Relaxed structures from a DFT study of N on C's site at the Si core of the basal 90° Shockley partial in SiC (P63mc)

They can include metastable forms and reference structures, such as a clean host or a free molecule. Learned potentials proposed many of the starting structures, and made any amorphous part.

The defect in the dipole's cell (C447NSi448, charge +1), relaxed in r2SCAN:
896
Lattice="19.5527 -20.1928 -1.5565 17.7566 20.1928 1.5522 0 0 12.3107" pbc="T T T"
Si 8.974 -2.386 -0.185
C 8.889 -5.505 -0.063
C 17.577 -17.964 -0.015
Si 19.372 -17.341 -0.01
C 19.454 -15.448 -0.011
Si 15.941 -14.794 -0.012
Si 21.244 -14.823 -0.012
C 15.969 -12.905 -0.012
C 21.283 -12.92 -0.013
Si 14.206 -12.274 -0.012
Si 19.512 -12.287 -0.012
Si 24.853 -12.31 -0.02
C 14.204 -10.402 -0.013
C 19.521 -10.395 -0.011
C 24.865 -10.396 -0.014
Si 12.429 -9.789 -0.014
Si 17.742 -9.765 -0.011
Si 23.084 -9.755 -0.012
Si 28.433 -9.761 -0.016
C 12.411 -7.917 -0.019
C 17.721 -7.872 -0.01
C 23.077 -7.842 -0.009
C 28.442 -7.828 -0.008
Si 8.883 -7.353 -0.035
Si 14.17 -7.282 -0.012
Si 19.489 -7.241 -0.009
Si 24.858 -7.199 -0.008
Si 30.234 -7.205 -0.015
C 14.13 -5.405 -0.009
C 19.436 -5.35 -0.007
C 24.831 -5.28 -0.002
C 30.258 -5.279 -0.018
Si 10.644 -4.887 -0.019
Si 5.409 -4.813 -0.021
Si 15.873 -4.748 -0.006
Si 21.2 -4.706 -0.008
Si 32.082 -4.689 -0.012
Si 26.619 -4.624 0.031
C 10.652 -3.056 -0.009
C 5.49 -2.926 -0.019
C 15.773 -2.857 0.001
C 21.086 -2.81 -0.01
C 32.157 -2.779 -0.016
Si 13.988 -2.254 0.003
Si 3.79 -2.238 0.01
Si 19.263 -2.198 -0.005
Si 24.635 -2.112 0.014
Si 30.373 -2.109 -0.037
C 13.784 -0.366 0.028
C 19.057 -0.312 -0.002
C 36.008 -0.303 -0.007
C 26.57 -2.668 0.094
C 4.054 -0.345 0.071
Si 5.932 0.243 0.122
Si 11.99 0.229 0.071
Si 27.17 0.531 0.383
Si 9.405 0.204 1.202
C 8.071 -3.028 1.362
Si 25.078 0.524 1.429
C 8.967 2.096 1.413
C 20.23 -17.98 1.532
C 22.119 -15.465 1.529
C 16.805 -15.433 1.526
Si 23.92 -14.85 1.522
Si 18.585 -14.807 1.527
C 13.325 -12.884 1.527
C 18.623 -12.912 1.526
C 23.953 -12.938 1.521
Si 16.857 -12.28 1.526
Si 22.179 -12.295 1.525
C 11.549 -10.411 1.526
C 16.86 -10.398 1.526
C 22.191 -10.393 1.527
C 27.54 -10.406 1.523
Si 9.772 -9.807 1.523
Si 15.084 -9.775 1.527
Si 20.408 -9.761 1.528
Si 25.76 -9.755 1.525
C 9.764 -7.944 1.511
C 15.063 -7.893 1.525
C 20.392 -7.861 1.53
C 25.762 -7.829 1.53
Si 11.529 -7.324 1.525
Si 16.824 -7.256 1.529
Si 22.167 -7.225 1.53
Si 27.549 -7.191 1.535
C 6.256 -5.457 1.515
C 11.509 -5.464 1.529
C 16.772 -5.371 1.532
C 22.119 -5.329 1.532
C 27.556 -5.262 1.547
Si 8.029 -4.877 1.457
Si 13.241 -4.786 1.53
Si 18.525 -4.726 1.532
Si 23.889 -4.675 1.534
Si 29.38 -4.653 1.533
C 2.888 -2.871 1.541
C 13.167 -2.896 1.542
C 18.412 -2.832 1.535
C 23.775 -2.779 1.537
C 29.439 -2.73 1.535
Si 6.372 -2.358 1.526
Si 11.395 -2.311 1.526
Si 16.608 -2.216 1.542
Si 21.933 -2.175 1.534
Si 33.118 -2.174 1.525
C 21.694 -0.292 1.531
C 33.354 -0.28 1.498
Si 19.89 0.329 1.54
Si 35.163 0.338 1.522
Si 29.953 0.413 1.521
C 19.725 2.221 1.542
Si 5.182 2.797 1.544
Si 10.752 2.758 1.515
Si 16.153 2.822 1.546
Si 21.466 2.867 1.541
Si 31.865 2.898 1.543
C 5.248 4.698 1.535
C 10.688 4.661 1.531
C 16.068 4.713 1.543
C 21.396 4.749 1.545
C 31.919 4.778 1.542
Si 7.057 5.308 1.508
Si 12.469 5.316 1.539
Si 17.837 5.356 1.543
Si 28.426 5.459 1.546
C 7.077 7.231 1.527
C 12.443 7.228 1.541
C 17.798 7.251 1.543
C 23.119 7.281 1.547
C 28.426 7.32 1.542
Si 10.655 7.854 1.538
Si 16.012 7.87 1.543
Si 21.341 7.888 1.544
Si 26.651 7.916 1.547
C 10.658 9.775 1.542
C 16.007 9.765 1.544
C 21.329 9.764 1.542
C 26.644 9.775 1.538
Si 14.23 10.402 1.544
Si 19.558 10.396 1.543
Si 24.867 10.383 1.54
C 24.866 12.25 1.535
C 14.251 12.31 1.547
C 19.572 12.287 1.544
Si 16.041 12.929 1.546
Si 21.348 12.899 1.542
C 16.095 14.825 1.549
C 21.389 14.78 1.543
Si 17.893 15.45 1.549
Si 27.649 -2.129 1.603
C 11.155 -0.421 1.592
C 1.343 -0.316 1.55
C 16.392 -0.331 1.559
Si 3.152 0.303 1.567
Si 14.569 0.285 1.583
C 3.353 2.195 1.55
C 14.382 2.178 1.55
C 30.078 2.285 1.557
C 24.918 2.376 1.551
Si 26.66 2.994 1.601
C 26.667 4.841 1.572
Si 23.145 5.404 1.551
C 18.003 17.347 1.555
Si 16.257 17.995 1.551
N 28.18 -0.21 1.733
C 6.745 -0.522 1.758
C 8.277 -0.527 2.471
Si 8.808 -2.357 2.905
Si 8.882 -7.34 3.045
C 8.878 -5.48 3.02
Si 10.617 -4.831 3.049
Si 24.669 -2.118 3.048
C 30.804 -0.251 3.005
C 24.4 -0.24 3.011
Si 32.565 0.363 3.047
Si 7.942 2.719 2.971
C 7.954 4.643 3.026
C 17.573 -17.964 3.064
Si 19.368 -17.34 3.068
C 19.452 -15.448 3.066
Si 15.951 -14.781 3.066
Si 21.242 -14.822 3.066
C 15.976 -12.898 3.066
C 21.282 -12.919 3.064
Si 14.209 -12.275 3.068
Si 19.511 -12.287 3.066
Si 24.855 -12.312 3.058
C 14.206 -10.404 3.066
C 19.52 -10.395 3.067
C 24.867 -10.397 3.064
Si 12.432 -9.794 3.064
Si 17.741 -9.766 3.067
Si 23.085 -9.756 3.066
Si 28.433 -9.761 3.065
C 12.418 -7.927 3.059
C 17.72 -7.874 3.068
C 23.077 -7.842 3.068
C 28.442 -7.827 3.074
Si 14.173 -7.283 3.063
Si 19.488 -7.242 3.069
Si 24.859 -7.199 3.069
Si 30.234 -7.205 3.074
C 14.133 -5.406 3.064
C 19.435 -5.352 3.071
C 24.834 -5.282 3.07
C 30.26 -5.28 3.082
Si 5.409 -4.818 3.065
Si 15.873 -4.746 3.071
Si 21.197 -4.708 3.071
Si 32.09 -4.698 3.074
Si 26.622 -4.624 3.076
C 5.495 -2.94 3.072
C 10.575 -2.937 3.056
C 15.77 -2.853 3.078
C 21.079 -2.815 3.072
C 32.179 -2.8 3.077
C 26.577 -2.665 3.076
Si 3.785 -2.248 3.08
Si 13.979 -2.247 3.086
Si 19.26 -2.199 3.075
Si 30.415 -2.118 3.077
C 13.7 -0.365 3.14
C 3.972 -0.35 3.109
C 19.046 -0.315 3.074
C 35.998 -0.301 3.073
Si 5.766 0.241 3.146
Si 0.505 0.322 3.092
Si 17.245 0.312 3.086
Si 22.542 0.362 3.053
C 6.068 2.132 3.067
C 11.662 2.121 3.086
C 17.07 2.205 3.082
C 22.354 2.247 3.082
C 32.708 2.254 3.075
C 27.529 2.36 3.137
Si 2.488 2.831 3.092
Si 13.453 2.783 3.09
Si 18.823 2.844 3.08
Si 24.069 2.928 3.101
Si 34.488 2.873 3.076
Si 29.28 3.004 3.093
C 13.377 4.682 3.081
C 18.741 4.73 3.081
C 24.032 4.797 3.099
C 29.299 4.848 3.081
Si 9.759 5.279 3.065
Si 15.156 5.336 3.082
Si 20.499 5.375 3.083
Si 25.781 5.444 3.106
Si 31.071 5.438 3.082
C 9.758 7.21 3.075
C 15.122 7.24 3.082
C 20.463 7.262 3.083
C 25.77 7.308 3.09
Si 7.978 7.863 3.069
Si 13.333 7.861 3.082
Si 18.682 7.879 3.082
Si 23.993 7.904 3.085
Si 29.31 7.92 3.082
C 13.332 9.769 3.083
C 18.672 9.765 3.082
C 23.984 9.769 3.079
Si 11.553 10.419 3.081
Si 16.899 10.399 3.082
Si 22.211 10.39 3.081
C 11.568 12.347 3.085
C 16.919 12.298 3.084
C 22.217 12.27 3.08
Si 18.7 12.918 3.084
Si 23.99 12.868 3.073
Si 13.368 12.951 3.084
C 18.753 14.808 3.086
C 13.411 14.854 3.085
Si 20.54 15.427 3.084
Si 15.224 15.467 3.087
C 15.325 17.367 3.088
Si 18.912 17.979 3.094
Si 11.82 0.22 3.187
Si 27.89 0.578 3.471
Si 8.339 0.214 4.293
C 8.057 -3.007 4.496
Si 29.982 0.54 4.475
C 8.796 2.082 4.503
C 20.229 -17.978 4.606
Si 22.038 -17.358 4.61
C 22.119 -15.463 4.603
C 16.804 -15.434 4.605
Si 18.585 -14.808 4.606
Si 23.919 -14.849 4.596
C 13.323 -12.89 4.606
C 18.623 -12.912 4.605
C 23.953 -12.937 4.597
Si 16.857 -12.28 4.606
Si 22.178 -12.295 4.602
C 11.55 -10.411 4.603
C 16.859 -10.397 4.606
C 22.191 -10.393 4.604
C 27.539 -10.408 4.6
Si 9.773 -9.808 4.598
Si 15.084 -9.773 4.605
Si 20.409 -9.76 4.605
Si 25.76 -9.754 4.603
C 9.765 -7.946 4.584
C 15.062 -7.891 4.604
C 20.393 -7.859 4.607
C 25.761 -7.827 4.608
Si 11.528 -7.322 4.589
Si 16.823 -7.255 4.606
Si 22.169 -7.223 4.608
Si 27.543 -7.18 4.613
C 6.257 -5.463 4.597
C 11.507 -5.458 4.582
C 16.771 -5.371 4.609
C 22.125 -5.324 4.609
C 27.533 -5.238 4.625
Si 8.021 -4.868 4.556
Si 13.247 -4.798 4.604
Si 18.525 -4.726 4.611
Si 23.901 -4.67 4.61
Si 29.339 -4.608 4.611
C 2.89 -2.865 4.621
C 13.182 -2.918 4.613
C 18.411 -2.833 4.614
C 23.809 -2.767 4.601
C 29.337 -2.629 4.606
Si 11.415 -2.364 4.626
Si 6.376 -2.299 4.609
Si 16.61 -2.216 4.618
Si 21.945 -2.173 4.605
Si 33.129 -2.176 4.609
C 1.358 -0.317 4.64
C 16.406 -0.331 4.625
C 21.691 -0.293 4.583
C 33.353 -0.282 4.602
Si 14.595 0.287 4.641
Si 19.888 0.329 4.604
Si 35.159 0.339 4.615
Si 25.108 0.387 4.604
C 3.367 2.189 4.634
C 14.398 2.181 4.623
C 19.72 2.22 4.617
C 24.958 2.281 4.632
C 30.139 2.386 4.618
Si 10.683 2.685 4.599
Si 5.202 2.783 4.627
Si 16.161 2.825 4.621
Si 21.46 2.866 4.618
Si 31.894 2.939 4.617
C 10.655 4.621 4.61
C 5.256 4.688 4.615
C 16.072 4.715 4.62
C 21.394 4.75 4.621
C 26.665 4.826 4.644
C 31.939 4.807 4.618
Si 7.064 5.295 4.588
Si 12.452 5.296 4.616
Si 17.84 5.357 4.62
Si 23.139 5.416 4.627
Si 28.426 5.449 4.631
C 7.08 7.223 4.604
C 12.435 7.217 4.618
C 17.799 7.252 4.621
C 23.115 7.288 4.624
C 28.426 7.314 4.622
Si 10.652 7.855 4.614
Si 16.014 7.871 4.62
Si 21.339 7.89 4.622
Si 26.651 7.915 4.625
C 10.657 9.775 4.619
C 16.007 9.766 4.621
C 21.328 9.766 4.62
C 26.643 9.773 4.615
Si 14.23 10.405 4.621
Si 19.557 10.396 4.621
Si 24.868 10.385 4.617
C 14.251 12.313 4.623
C 19.571 12.286 4.622
C 24.867 12.254 4.612
Si 16.041 12.93 4.623
Si 21.347 12.898 4.62
C 16.095 14.826 4.625
C 21.388 14.779 4.621
Si 17.893 15.451 4.626
C 18.002 17.35 4.632
Si 16.253 17.995 4.629
Si 27.387 -2.069 4.681
C 6.593 -0.402 4.688
Si 3.18 0.298 4.666
Si 26.665 2.97 4.676
C 11.025 -0.534 4.836
C 26.892 -0.237 4.779
C 9.482 -0.554 5.513
Si 8.974 -2.386 5.97
C 17.578 -17.965 6.14
Si 19.372 -17.341 6.145
C 19.455 -15.448 6.144
Si 15.941 -14.793 6.144
Si 21.244 -14.823 6.144
C 15.97 -12.904 6.144
C 21.283 -12.92 6.142
Si 14.207 -12.273 6.143
Si 19.513 -12.287 6.143
Si 24.853 -12.31 6.136
C 14.204 -10.401 6.142
C 19.521 -10.395 6.144
C 24.865 -10.397 6.141
Si 12.429 -9.79 6.141
Si 17.742 -9.765 6.144
Si 23.083 -9.756 6.144
Si 28.433 -9.761 6.14
C 12.411 -7.917 6.136
C 17.72 -7.872 6.145
C 23.076 -7.844 6.146
C 28.441 -7.829 6.146
Si 8.883 -7.353 6.12
Si 14.17 -7.282 6.143
Si 19.489 -7.241 6.146
Si 24.857 -7.199 6.148
Si 30.234 -7.207 6.139
C 8.889 -5.505 6.092
C 14.13 -5.405 6.147
C 19.436 -5.35 6.148
C 30.26 -5.287 6.135
Si 10.644 -4.887 6.136
Si 5.409 -4.812 6.134
Si 15.873 -4.748 6.149
Si 21.2 -4.707 6.148
Si 32.082 -4.691 6.144
C 10.652 -3.056 6.146
C 5.49 -2.926 6.136
C 21.086 -2.811 6.147
C 32.162 -2.783 6.138
Si 30.377 -2.112 6.129
C 24.233 -0.264 6.107
C 36.008 -0.303 6.147
C 30.638 -0.218 6.076
Si 22.486 0.351 6.132
Si 32.499 0.373 6.124
C 11.689 2.122 6.142
Si 7.953 2.723 6.09
C 7.958 4.646 6.125
Si 9.759 5.283 6.144
Si 7.978 7.863 6.146
C 24.829 -5.285 6.153
Si 26.616 -4.62 6.188
C 15.774 -2.857 6.157
C 26.563 -2.682 6.247
Si 13.988 -2.254 6.159
Si 3.79 -2.238 6.166
Si 19.264 -2.197 6.151
Si 24.638 -2.118 6.17
C 13.785 -0.366 6.183
C 4.053 -0.345 6.226
C 19.057 -0.312 6.155
Si 11.99 0.229 6.226
Si 0.499 0.323 6.166
Si 17.24 0.312 6.167
C 6.099 2.141 6.183
C 17.068 2.204 6.163
C 22.346 2.245 6.152
C 32.697 2.257 6.154
C 27.517 2.352 6.223
Si 13.465 2.795 6.154
Si 18.824 2.842 6.16
Si 24.063 2.934 6.156
Si 29.269 2.95 6.176
Si 34.483 2.87 6.157
C 13.382 4.689 6.156
C 18.741 4.729 6.16
C 24.029 4.8 6.158
C 29.294 4.819 6.167
Si 15.16 5.339 6.157
Si 20.5 5.373 6.161
Si 25.782 5.441 6.179
Si 31.065 5.427 6.16
C 9.759 7.212 6.152
C 15.124 7.241 6.158
C 20.464 7.261 6.161
C 25.771 7.306 6.166
Si 13.334 7.86 6.156
Si 18.683 7.878 6.16
Si 23.994 7.902 6.162
Si 29.311 7.921 6.159
C 13.333 9.767 6.158
C 18.672 9.765 6.16
C 23.984 9.768 6.157
Si 11.555 10.415 6.158
Si 16.898 10.399 6.16
Si 22.211 10.39 6.158
C 11.573 12.336 6.162
C 16.918 12.298 6.162
C 22.217 12.269 6.158
Si 13.37 12.948 6.164
Si 18.7 12.918 6.161
Si 23.991 12.865 6.153
C 13.416 14.849 6.167
C 18.753 14.809 6.164
Si 20.54 15.43 6.163
Si 15.226 15.465 6.165
C 15.332 17.365 6.168
Si 18.913 17.98 6.174
Si 5.932 0.243 6.278
Si 27.172 0.54 6.522
Si 9.405 0.204 7.357
C 8.071 -3.028 7.518
Si 8.029 -4.877 7.612
Si 25.079 0.534 7.557
C 8.967 2.096 7.568
C 20.23 -17.98 7.688
C 22.119 -15.465 7.684
C 16.806 -15.432 7.681
Si 23.92 -14.851 7.677
Si 18.586 -14.807 7.682
C 13.326 -12.882 7.683
C 18.623 -12.911 7.682
C 23.953 -12.938 7.677
Si 16.857 -12.28 7.681
Si 22.179 -12.295 7.681
C 11.549 -10.411 7.681
C 16.86 -10.397 7.682
C 22.191 -10.393 7.682
C 27.54 -10.407 7.678
Si 9.772 -9.807 7.678
Si 15.084 -9.775 7.682
Si 20.408 -9.762 7.683
Si 25.76 -9.755 7.681
C 9.764 -7.944 7.666
C 15.063 -7.893 7.681
C 20.391 -7.861 7.685
C 25.762 -7.83 7.685
Si 11.529 -7.324 7.681
Si 16.824 -7.256 7.684
Si 22.166 -7.226 7.686
Si 27.548 -7.189 7.69
C 6.256 -5.457 7.671
C 11.509 -5.464 7.684
C 16.772 -5.371 7.687
C 22.119 -5.33 7.688
C 27.556 -5.266 7.702
Si 13.241 -4.786 7.685
Si 18.526 -4.726 7.688
Si 23.89 -4.677 7.691
Si 29.384 -4.658 7.688
C 2.887 -2.871 7.696
C 13.167 -2.896 7.697
C 18.413 -2.833 7.691
C 23.777 -2.781 7.694
C 29.454 -2.759 7.688
Si 6.372 -2.358 7.681
Si 11.395 -2.311 7.681
Si 16.609 -2.216 7.698
Si 21.937 -2.175 7.691
Si 33.119 -2.174 7.681
C 11.155 -0.421 7.748
C 1.342 -0.316 7.705
C 16.393 -0.331 7.715
C 21.697 -0.293 7.689
C 33.359 -0.281 7.654
Si 3.152 0.303 7.723
Si 14.569 0.285 7.739
Si 19.893 0.329 7.698
Si 35.163 0.338 7.678
Si 29.926 0.396 7.678
C 3.352 2.195 7.706
C 14.382 2.178 7.706
C 19.726 2.22 7.698
C 30.083 2.288 7.712
C 24.914 2.383 7.706
Si 5.182 2.797 7.699
Si 10.752 2.758 7.67
Si 16.153 2.822 7.702
Si 21.468 2.866 7.696
Si 31.86 2.897 7.698
C 5.248 4.698 7.691
C 10.688 4.661 7.686
C 16.068 4.713 7.698
C 21.397 4.749 7.701
C 26.667 4.844 7.728
C 31.921 4.78 7.697
Si 7.056 5.308 7.664
Si 12.469 5.316 7.695
Si 17.837 5.356 7.698
Si 23.147 5.404 7.706
Si 28.427 5.46 7.702
C 7.077 7.231 7.682
C 12.443 7.228 7.696
C 17.798 7.251 7.699
C 23.12 7.281 7.702
C 28.427 7.321 7.697
Si 10.655 7.854 7.693
Si 16.013 7.87 7.698
Si 21.341 7.887 7.7
Si 26.651 7.915 7.703
C 10.658 9.775 7.697
C 16.007 9.765 7.699
C 21.329 9.764 7.698
C 26.643 9.774 7.693
Si 14.229 10.402 7.699
Si 19.558 10.396 7.699
Si 24.867 10.383 7.695
C 24.866 12.249 7.69
C 14.251 12.31 7.702
C 19.572 12.287 7.7
Si 16.041 12.929 7.701
Si 21.347 12.898 7.697
C 16.095 14.824 7.704
C 21.389 14.78 7.698
Si 17.893 15.449 7.704
C 18.003 17.346 7.71
Si 16.257 17.994 7.707
Si 27.662 -2.095 7.762
Si 26.662 2.993 7.756
C 6.745 -0.522 7.913
C 28.154 -0.24 7.89
C 8.277 -0.527 8.626
Si 8.808 -2.357 9.061
Si 7.942 2.719 9.127
C 17.573 -17.964 9.22
Si 19.368 -17.34 9.224
C 19.452 -15.447 9.222
Si 15.951 -14.78 9.221
Si 21.242 -14.822 9.221
C 15.977 -12.897 9.222
C 21.282 -12.919 9.22
Si 14.209 -12.275 9.223
Si 19.511 -12.287 9.221
Si 24.855 -12.312 9.213
C 14.206 -10.404 9.222
C 19.52 -10.395 9.222
C 24.867 -10.398 9.219
Si 12.432 -9.794 9.219
Si 17.741 -9.766 9.222
Si 23.084 -9.756 9.221
Si 28.433 -9.761 9.22
C 12.418 -7.927 9.214
C 17.72 -7.874 9.223
C 23.076 -7.844 9.224
C 28.441 -7.828 9.23
Si 8.882 -7.34 9.2
Si 14.173 -7.283 9.218
Si 19.488 -7.242 9.224
Si 24.858 -7.201 9.224
Si 30.235 -7.207 9.231
C 8.878 -5.48 9.175
C 14.133 -5.406 9.22
C 19.435 -5.352 9.227
C 24.832 -5.288 9.226
C 30.262 -5.288 9.239
Si 5.409 -4.818 9.22
Si 10.617 -4.831 9.204
Si 15.873 -4.746 9.226
Si 21.198 -4.709 9.226
Si 32.089 -4.698 9.229
Si 26.62 -4.623 9.231
C 5.495 -2.94 9.228
C 10.575 -2.937 9.211
C 15.77 -2.853 9.234
C 21.081 -2.815 9.228
C 32.182 -2.802 9.233
C 26.573 -2.687 9.235
Si 3.785 -2.248 9.235
Si 13.978 -2.247 9.241
Si 19.262 -2.199 9.231
Si 24.684 -2.122 9.201
Si 30.416 -2.113 9.221
C 19.049 -0.315 9.23
C 35.997 -0.301 9.23
C 24.425 -0.238 9.159
C 30.82 -0.25 9.167
Si 0.504 0.322 9.248
Si 17.247 0.312 9.242
Si 22.556 0.362 9.207
Si 32.565 0.363 9.204
C 6.068 2.132 9.222
C 11.662 2.121 9.242
C 17.071 2.205 9.238
C 22.357 2.246 9.238
C 32.71 2.255 9.23
Si 2.488 2.831 9.248
Si 13.452 2.783 9.245
Si 18.824 2.844 9.235
Si 34.487 2.873 9.23
Si 29.278 3.003 9.245
C 7.954 4.643 9.181
C 13.377 4.682 9.236
C 18.742 4.73 9.237
C 29.301 4.851 9.237
Si 9.759 5.279 9.22
Si 15.156 5.336 9.238
Si 20.5 5.374 9.238
Si 31.072 5.439 9.235
C 9.758 7.21 9.23
C 15.122 7.24 9.237
C 20.464 7.262 9.238
C 25.771 7.307 9.247
Si 7.978 7.863 9.225
Si 13.333 7.861 9.237
Si 18.683 7.878 9.237
Si 23.994 7.903 9.241
Si 29.311 7.92 9.237
C 13.332 9.769 9.238
C 18.672 9.765 9.237
C 23.984 9.768 9.235
Si 11.553 10.419 9.237
Si 16.899 10.399 9.238
Si 22.211 10.39 9.236
C 11.568 12.345 9.24
C 16.918 12.298 9.24
C 22.217 12.27 9.235
Si 18.7 12.918 9.239
Si 23.99 12.868 9.229
Si 13.367 12.95 9.239
C 18.753 14.808 9.242
C 13.411 14.852 9.24
Si 20.539 15.427 9.24
Si 15.223 15.466 9.242
C 15.327 17.366 9.243
Si 18.911 17.979 9.249
C 13.699 -0.365 9.296
C 3.971 -0.35 9.265
Si 5.766 0.241 9.301
Si 11.82 0.22 9.343
C 27.528 2.376 9.302
Si 24.071 2.93 9.256
C 24.033 4.798 9.256
Si 25.783 5.442 9.263
Si 27.878 0.568 9.594
Si 8.339 0.214 10.448
Si 29.969 0.546 10.614
C 9.765 -7.946 10.739
Si 11.528 -7.322 10.744
C 11.507 -5.458 10.737
Si 8.021 -4.868 10.711
C 8.057 -3.007 10.651
C 21.702 -0.293 10.739
C 8.796 2.082 10.658
Si 7.064 5.295 10.743
C 20.229 -17.978 10.762
Si 22.038 -17.358 10.765
C 22.119 -15.463 10.759
C 16.803 -15.434 10.761
Si 18.585 -14.808 10.762
Si 23.92 -14.849 10.752
C 13.322 -12.891 10.761
C 18.622 -12.912 10.761
C 23.953 -12.937 10.752
Si 16.857 -12.28 10.761
Si 22.178 -12.295 10.758
C 11.55 -10.411 10.758
C 16.859 -10.397 10.762
C 22.191 -10.393 10.76
C 27.539 -10.408 10.755
Si 9.773 -9.808 10.753
Si 15.084 -9.773 10.76
Si 20.409 -9.76 10.761
Si 25.76 -9.754 10.759
C 15.062 -7.891 10.76
C 20.393 -7.859 10.763
C 25.761 -7.828 10.764
Si 16.823 -7.255 10.762
Si 22.169 -7.223 10.763
Si 27.543 -7.181 10.769
C 6.257 -5.463 10.752
C 16.771 -5.371 10.765
C 22.126 -5.324 10.765
C 27.534 -5.24 10.782
Si 13.247 -4.798 10.759
Si 18.525 -4.726 10.766
Si 23.902 -4.669 10.762
Si 29.34 -4.608 10.762
C 2.89 -2.865 10.776
C 13.181 -2.918 10.769
C 18.411 -2.833 10.769
C 23.813 -2.764 10.757
C 29.337 -2.631 10.758
Si 11.414 -2.364 10.781
Si 6.376 -2.299 10.764
Si 16.61 -2.217 10.773
Si 21.948 -2.173 10.76
Si 33.127 -2.175 10.762
Si 27.391 -2.069 10.821
C 6.593 -0.403 10.843
C 1.358 -0.317 10.796
C 16.406 -0.331 10.78
C 33.353 -0.281 10.762
Si 3.18 0.298 10.822
Si 14.594 0.287 10.796
Si 19.893 0.329 10.759
Si 35.159 0.339 10.772
Si 25.123 0.39 10.759
C 3.367 2.189 10.789
C 14.398 2.181 10.779
C 19.722 2.22 10.773
C 24.962 2.283 10.79
C 30.142 2.391 10.774
Si 10.683 2.685 10.754
Si 5.202 2.783 10.783
Si 16.161 2.825 10.777
Si 21.462 2.866 10.773
Si 31.895 2.94 10.769
Si 26.671 2.967 10.829
C 10.655 4.621 10.766
C 5.256 4.688 10.771
C 16.072 4.715 10.775
C 21.394 4.75 10.777
C 26.666 4.826 10.808
C 31.941 4.809 10.773
Si 12.452 5.296 10.772
Si 17.84 5.357 10.775
Si 23.14 5.416 10.783
Si 28.427 5.449 10.785
C 7.08 7.223 10.76
C 12.435 7.217 10.773
C 17.799 7.252 10.776
C 23.115 7.288 10.78
C 28.426 7.314 10.778
Si 10.652 7.855 10.77
Si 16.014 7.871 10.775
Si 21.339 7.89 10.777
Si 26.652 7.915 10.781
C 10.657 9.775 10.774
C 16.007 9.766 10.776
C 21.328 9.766 10.775
C 26.644 9.773 10.771
Si 14.23 10.405 10.776
Si 19.557 10.396 10.776
Si 24.868 10.385 10.772
C 14.25 12.313 10.778
C 19.571 12.286 10.777
C 24.867 12.254 10.767
Si 16.041 12.93 10.779
Si 21.346 12.898 10.775
C 16.094 14.826 10.781
C 21.388 14.779 10.776
Si 17.892 15.451 10.781
C 18.002 17.35 10.787
Si 16.253 17.995 10.784
C 11.024 -0.534 10.991
C 26.915 -0.235 10.971
C 9.482 -0.554 11.668
C 30.611 -0.215 12.235
Si 7.953 2.723 12.246
C 24.249 -0.255 12.269
Si 0.5 0.323 12.322
Si 17.24 0.312 12.322
Si 22.492 0.354 12.289
Si 32.499 0.377 12.279
C 6.099 2.141 12.339
C 11.689 2.122 12.297
C 17.068 2.204 12.318
C 22.348 2.246 12.309
C 32.696 2.258 12.309
Si 13.465 2.795 12.309
Si 18.824 2.842 12.315
Si 24.065 2.933 12.31
Si 34.484 2.87 12.312
Si 29.273 2.95 12.324
C 7.958 4.646 12.281
C 13.382 4.689 12.311
C 18.741 4.729 12.315
C 24.029 4.799 12.315
C 29.293 4.816 12.323
Si 9.759 5.283 12.3
Si 15.159 5.339 12.312
Si 20.499 5.373 12.316
Si 25.781 5.442 12.335
Si 31.065 5.427 12.313
C 9.759 7.212 12.307
C 15.123 7.241 12.313
C 20.463 7.261 12.316
C 25.77 7.307 12.322
Si 7.978 7.863 12.302
Si 13.334 7.86 12.311
Si 18.682 7.878 12.315
Si 23.993 7.903 12.318
Si 29.311 7.921 12.314
C 13.333 9.767 12.313
C 18.672 9.765 12.315
C 23.984 9.768 12.312
Si 11.555 10.415 12.314
Si 16.898 10.399 12.316
Si 22.211 10.39 12.314
C 11.573 12.336 12.319
C 16.918 12.298 12.317
C 22.217 12.269 12.313
Si 13.37 12.948 12.32
Si 18.7 12.918 12.317
Si 23.991 12.865 12.308
C 13.416 14.85 12.323
C 18.753 14.809 12.319
Si 20.54 15.43 12.318
Si 15.226 15.466 12.321
C 15.332 17.365 12.325
Si 18.913 17.98 12.329
C 27.525 2.332 12.393
